Relaxed structures: Fm-3m BaF2(110) on Fd-3m La2Zr2O7(110)

3 cells of BaF2(110) on 1 of La2Zr2O7(110), with [1-1-2] along [1-10]; the film is strained by +1.1% and +1.1% in the plane and −0.9% along its normal. The learned potential PET-MAD placed the film on the substrate, for up to three pairs of terminations. DFT then relaxed up to 6 Å on each side of the interface, with the rest of the substrate held and the rest of the film rigid, and the same atoms of each slab alone.

The strained slab of Fm-3m BaF2(110) alone (27 Ba and 54 F atoms), relaxed in r2SCAN+rVV10:
81
Lattice="7.6252 0 0 0 10.7837 0 0 0 30.24" pbc="T T F"
F 4.222 0.945 6.533
F 1.896 2.59 6.533
F 6.764 4.54 6.532
F 4.438 6.186 6.533
F 1.681 8.134 6.532
F 6.979 9.781 6.532
Ba 4.329 3.563 6.614
Ba 6.871 7.157 6.615
Ba 1.787 10.752 6.615
F 0.515 0.87 8.645
F 5.604 2.666 8.646
Ba 0.514 3.564 8.558
F 3.057 4.465 8.644
F 0.52 6.26 8.646
Ba 3.056 7.159 8.558
F 5.598 8.059 8.644
F 3.062 9.854 8.646
Ba 5.598 10.753 8.558
F 4.325 0.873 10.79
F 1.794 2.664 10.791
Ba 4.327 3.565 10.823
F 6.866 4.467 10.79
F 4.336 6.258 10.791
Ba 6.868 7.159 10.823
F 1.783 8.061 10.79
F 6.878 9.852 10.792
Ba 1.785 10.754 10.823
F 0.506 0.877 12.965
F 5.609 2.659 12.965
Ba 0.515 3.565 12.966
F 3.047 4.472 12.965
F 0.525 6.254 12.965
Ba 3.056 7.16 12.966
F 5.589 8.067 12.965
F 3.067 9.849 12.965
Ba 5.598 10.754 12.966
F 4.318 0.877 15.122
F 1.796 2.659 15.121
Ba 4.327 3.565 15.122
F 6.86 4.472 15.122
F 4.338 6.254 15.121
Ba 6.869 7.16 15.122
F 1.776 8.067 15.122
F 6.88 9.849 15.121
Ba 1.786 10.754 15.122
F 0.506 0.877 17.278
F 5.609 2.659 17.278
Ba 0.515 3.565 17.278
F 3.047 4.472 17.278
F 0.525 6.254 17.278
Ba 3.056 7.16 17.278
F 5.589 8.067 17.278
F 3.067 9.849 17.278
Ba 5.598 10.754 17.278
Ba 4.327 3.564 19.422
Ba 6.869 7.159 19.422
Ba 1.786 10.754 19.422
F 4.326 0.872 19.456
F 1.796 2.662 19.454
F 6.867 4.466 19.456
F 4.337 6.257 19.454
F 1.784 8.061 19.456
F 6.879 9.851 19.454
F 0.516 0.87 21.598
F 5.603 2.667 21.596
F 3.058 4.464 21.598
F 0.519 6.261 21.596
F 5.599 8.059 21.598
F 3.061 9.856 21.596
Ba 0.515 3.563 21.682
Ba 3.056 7.158 21.682
Ba 5.598 10.753 21.682
Ba 4.33 3.562 23.626
Ba 6.872 7.157 23.626
Ba 1.788 10.751 23.626
F 4.222 0.945 23.707
F 1.897 2.59 23.708
F 6.764 4.54 23.707
F 4.439 6.185 23.708
F 1.68 8.134 23.707
F 6.98 9.779 23.708
